Relaxed crystal structures

TlCl3 (P63/m), relaxed in r2SCAN+rVV10:
{"group": "P6_3/m", "cell": {"a": 8.542, "c": 3.541}, "sites": [["Tl", "2c", "1/3", "2/3", 0.25], ["Cl", "6h", 0.4157, 0.2809, 0.25]]}

LuCl3 (P63/m), no spin, relaxed in r2SCAN+rVV10:
{"group": "P6_3/m", "cell": {"a": 7.815, "c": 3.652}, "sites": [["Lu", "2c", "1/3", "2/3", 0.25], ["Cl", "6h", 0.4038, 0.2939, 0.25]]}

Pb7Br2Cl12 (P-6), relaxed in r2SCAN+rVV10:
{"group": "P-6", "cell": {"a": 11.929, "c": 4.521}, "sites": [["Pb", "1a", 0, 0, 0], ["Pb", "3j", 0.4283, 0.3088, 0], ["Pb", "3k", 0.1241, 0.4053, 0.5], ["Cl", "3j", 0.4243, 0.0557, 0], ["Cl", "3j", 0.1719, 0.2795, 0], ["Cl", "3k", 0.3963, 0.436, 0.5], ["Cl", "3k", 0.2126, 0.0814, 0.5], ["Br", "1c", "1/3", "2/3", 0], ["Br", "1f", "2/3", "1/3", 0.5]]}

PbCl2 (P3), relaxed in r2SCAN+rVV10:
{"group": "P3", "cell": {"a": 11.812, "c": 4.746}, "sites": [["Pb", "1a", 0, 0, 0.975], ["Pb", "3d", 0.429, 0.3075, 1.0496], ["Pb", "3d", 0.126, 0.4055, 0.5548], ["Cl", "3d", 0.4235, 0.05, 0.0964], ["Cl", "3d", 0.174, 0.2851, 0.0835], ["Cl", "3d", 0.4005, 0.4303, 0.5841], ["Cl", "3d", 0.2155, 0.0844, 0.5933], ["Cl", "1b", "1/3", "2/3", 0.2924], ["Cl", "1c", "2/3", "1/3", 0.7277]]}

PbCl2 (P-6), relaxed in r2SCAN+rVV10:
{"group": "P-6", "cell": {"a": 11.878, "c": 4.511}, "sites": [["Pb", "1a", 0, 0, 0], ["Pb", "3j", 0.4332, 0.3104, 0], ["Pb", "3k", 0.1281, 0.407, 0.5], ["Cl", "3j", 0.422, 0.0545, 0], ["Cl", "3j", 0.1755, 0.2808, 0], ["Cl", "3k", 0.399, 0.436, 0.5], ["Cl", "3k", 0.2116, 0.0788, 0.5], ["Cl", "1c", "1/3", "2/3", 0], ["Cl", "1f", "2/3", "1/3", 0.5]]}

TlPb3Cl9 (Pm-3m), relaxed in r2SCAN+rVV10:
{"group": "Pm-3m", "cell": {"a": 6.916}, "sites": [["Tl", "1a", 0, 0, 0], ["Pb", "3c", 0, 0.5, 0.5], ["Cl", "8g", 0.2345, 0.2345, 0.2345], ["Cl", "1b", 0.5, 0.5, 0.5]]}

TlPb7Cl15 (R3m), relaxed in r2SCAN+rVV10:
{"group": "R3m", "cell": {"a": 9.965, "c": 23.995}, "sites": [["Tl", "3a", 0, 0, 0.5], ["Pb", "3a", 0, 0, 0.991], ["Pb", "9b", 0.8267, 0.1733, 0.1625], ["Pb", "9b", 0.1624, 0.8376, 0.3302], ["Cl", "3a", 0, 0, 0.8716], ["Cl", "9b", 0.8491, 0.1509, 0.043], ["Cl", "9b", 0.1661, 0.8339, 0.9552], ["Cl", "3a", 0, 0, 0.3662], ["Cl", "3a", 0, 0, 0.6351], ["Cl", "9b", 0.8101, 0.1899, 0.5291], ["Cl", "9b", 0.1728, 0.8272, 0.4496]]}

Pb7Br3Cl11 (Pm), relaxed in r2SCAN+rVV10:
{"group": "Pm", "cell": {"a": 12.961, "b": 4.48, "c": 11.698, "beta": 121.95}, "sites": [["Pb", "1a", 0.995, 0, 0.998], ["Pb", "1a", 0.3921, 0, 0.2992], ["Pb", "1a", 0.6606, 0, 0.1097], ["Pb", "1a", 0.8804, 0, 0.5563], ["Pb", "1b", 0.1143, 0.5, 0.4081], ["Pb", "1b", 0.6353, 0.5, 0.7156], ["Pb", "1b", 0.2733, 0.5, 0.8515], ["Cl", "1a", 0.4243, 0, 0.0549], ["Cl", "1a", 0.9329, 0, 0.3417], ["Cl", "1a", 0.638, 0, 0.5521], ["Cl", "1a", 0.1709, 0, 0.2894], ["Cl", "1a", 0.7353, 0, 0.8986], ["Cl", "1a", 0.1079, 0, 0.8277], ["Cl", "1b", 0.3954, 0.5, 0.4629], ["Cl", "1b", 0.5458, 0.5, 0.9254], ["Cl", "1b", 0.0271, 0.5, 0.5917], ["Br", "1b", 0.2294, 0.5, 0.0968], ["Cl", "1b", 0.9399, 0.5, 0.1159], ["Cl", "1b", 0.8758, 0.5, 0.7713], ["Br", "1a", 0.2814, 0, 0.657], ["Br", "1b", 0.6857, 0.5, 0.3198]]}

PbBrCl (Imma), relaxed in r2SCAN+rVV10:
{"group": "Imma", "cell": {"a": 10.086, "b": 10.144, "c": 14.318}, "sites": [["Pb", "4e", 0, 0.25, 0.0135], ["Pb", "4e", 0, 0.25, 0.499], ["Pb", "8g", 0.25, 0.0091, 0.25], ["Cl", "8h", 0, 0.0128, 0.1257], ["Cl", "8i", 0.2529, 0.25, 0.1284], ["Br", "8h", 0, 0.9997, 0.6258], ["Br", "8i", 0.2588, 0.25, 0.6225]]}

PbCl2 (P-62m), relaxed in r2SCAN+rVV10:
{"group": "P-62m", "cell": {"a": 7.713, "c": 4.371}, "sites": [["Pb", "1b", 0, 0, 0.5], ["Pb", "2c", "1/3", "2/3", 0], ["Cl", "3f", 0.2574, 0, 0], ["Cl", "3g", 0.5911, 0, 0.5]]}
